Relaxed surfaces of Ti (Fm-3m)

Miller indices refer to the conventional cell with roughly a = 4.1 Å. A slab's termination, or an adsorbate's site, needn't be the most stable one. Unless it was free, the lattice is the bulk crystal's, which may come from another functional.

A (100) slab (Ti10), relaxed in RPBE:
10
Lattice="2.9372 0 0 0 5.8743 0 0 0 23.0076" pbc="T T F"
Ti 0 0 7.481
Ti 0 2.937 7.481
Ti 1.469 1.468 9.367
Ti 1.469 4.405 9.367
Ti 0 0 11.504
Ti 0 2.937 11.504
Ti 1.469 1.469 13.641
Ti 1.469 4.406 13.641
Ti 0 0 15.527
Ti 0 2.937 15.527

A (100) slab with H added as an adsorbate (HTi30), relaxed in RPBE with the first 18 atoms held:
31
Lattice="2.9372 5.8743 0 -5.8744 5.8743 0 0 0 23.0076" pbc="T T F"
Ti 0 0 6.231
Ti -2.937 2.937 6.231
Ti 0 2.937 6.231
Ti -2.937 5.875 6.231
Ti 0 5.875 6.231
Ti -2.937 8.812 6.231
Ti -1.469 1.468 8.117
Ti -4.406 4.405 8.117
Ti -1.469 4.405 8.117
Ti 1.469 4.405 8.117
Ti -4.406 7.343 8.117
Ti -1.469 7.343 8.117
Ti 0 0 10.254
Ti -2.937 2.937 10.254
Ti 0 2.937 10.254
Ti -2.937 5.874 10.254
Ti 0 5.874 10.254
Ti -2.937 8.812 10.254
Ti -4.405 4.407 12.292
Ti -1.469 1.468 12.392
Ti -1.455 4.403 12.397
Ti 1.454 4.408 12.397
Ti -1.469 7.325 12.382
Ti -4.406 7.359 12.381
Ti -0.001 2.921 14.298
Ti -2.979 2.987 14.275
Ti -2.977 5.848 14.277
Ti 0.001 5.889 14.297
Ti -2.899 8.837 14.276
Ti -2.896 11.699 14.275
H -1.47 10.28 15.124

A (100) slab with H added as an adsorbate (HTi30), relaxed in RPBE with the first 18 atoms held:
31
Lattice="2.9372 5.8743 0 -5.8744 5.8743 0 0 0 23.0076" pbc="T T F"
Ti 0 0 6.231
Ti -2.937 2.937 6.231
Ti 0 2.937 6.231
Ti -2.937 5.875 6.231
Ti 0 5.875 6.231
Ti -2.937 8.812 6.231
Ti -1.469 1.468 8.117
Ti -4.406 4.405 8.117
Ti -1.469 4.405 8.117
Ti 1.469 4.405 8.117
Ti -4.406 7.343 8.117
Ti -1.469 7.343 8.117
Ti 0 0 10.254
Ti -2.937 2.937 10.254
Ti 0 2.937 10.254
Ti -2.937 5.874 10.254
Ti 0 5.874 10.254
Ti -2.937 8.812 10.254
Ti -1.468 4.406 12.375
Ti 1.487 4.404 12.385
Ti -4.406 7.343 12.378
Ti 1.468 7.321 12.374
Ti -1.467 7.365 12.374
Ti -1.488 10.282 12.385
Ti 0.005 0.011 14.287
Ti 0.009 2.92 14.264
Ti -2.946 5.892 14.263
Ti 0.006 5.885 14.269
Ti -2.942 8.8 14.286
Ti -0.006 8.801 14.268
H -1.468 4.406 14.478

A (100) slab with H added as an adsorbate (HTi30), relaxed in RPBE with the first 18 atoms held:
31
Lattice="2.9372 5.8743 0 -5.8744 5.8743 0 0 0 23.0076" pbc="T T F"
Ti 0 0 6.231
Ti -2.937 2.937 6.231
Ti 0 2.937 6.231
Ti -2.937 5.875 6.231
Ti 0 5.875 6.231
Ti -2.937 8.812 6.231
Ti -1.469 1.468 8.117
Ti -4.406 4.405 8.117
Ti -1.469 4.405 8.117
Ti 1.469 4.405 8.117
Ti -4.406 7.343 8.117
Ti -1.469 7.343 8.117
Ti 0 0 10.254
Ti -2.937 2.937 10.254
Ti 0 2.937 10.254
Ti -2.937 5.874 10.254
Ti 0 5.874 10.254
Ti -2.937 8.812 10.254
Ti -4.402 4.412 12.389
Ti -1.473 4.416 12.384
Ti 1.476 4.403 12.368
Ti -4.402 7.331 12.385
Ti -1.472 7.336 12.391
Ti 1.462 7.347 12.367
Ti 0.001 2.937 14.241
Ti -2.937 5.873 14.286
Ti 0.088 5.858 14.339
Ti 2.848 5.89 14.339
Ti -2.94 8.827 14.257
Ti 0.002 8.795 14.258
H 1.467 5.929 15.701

A (100) slab with S added as an adsorbate (STi30), relaxed in RPBE with the first 18 atoms held:
31
Lattice="2.9372 5.8743 0 -5.8744 5.8743 0 0 0 23.0076" pbc="T T F"
Ti 0 0 6.231
Ti -2.937 2.937 6.231
Ti 0 2.937 6.231
Ti -2.937 5.875 6.231
Ti 0 5.875 6.231
Ti -2.937 8.812 6.231
Ti -1.469 1.468 8.117
Ti -4.406 4.405 8.117
Ti -1.469 4.405 8.117
Ti 1.469 4.405 8.117
Ti -4.406 7.343 8.117
Ti -1.469 7.343 8.117
Ti 0 0 10.254
Ti -2.937 2.937 10.254
Ti 0 2.937 10.254
Ti -2.937 5.874 10.254
Ti 0 5.874 10.254
Ti -2.937 8.812 10.254
Ti -1.468 4.407 12.316
Ti 1.479 7.33 12.347
Ti -1.479 7.352 12.347
Ti -4.402 4.436 12.362
Ti 1.464 4.377 12.363
Ti -4.406 7.342 12.535
Ti -2.918 2.925 14.195
Ti -0.019 5.887 14.197
Ti -0.082 3.048 14.333
Ti -2.855 5.764 14.334
Ti 2.844 5.815 14.32
Ti -2.844 8.871 14.319
S -4.406 7.343 15.378
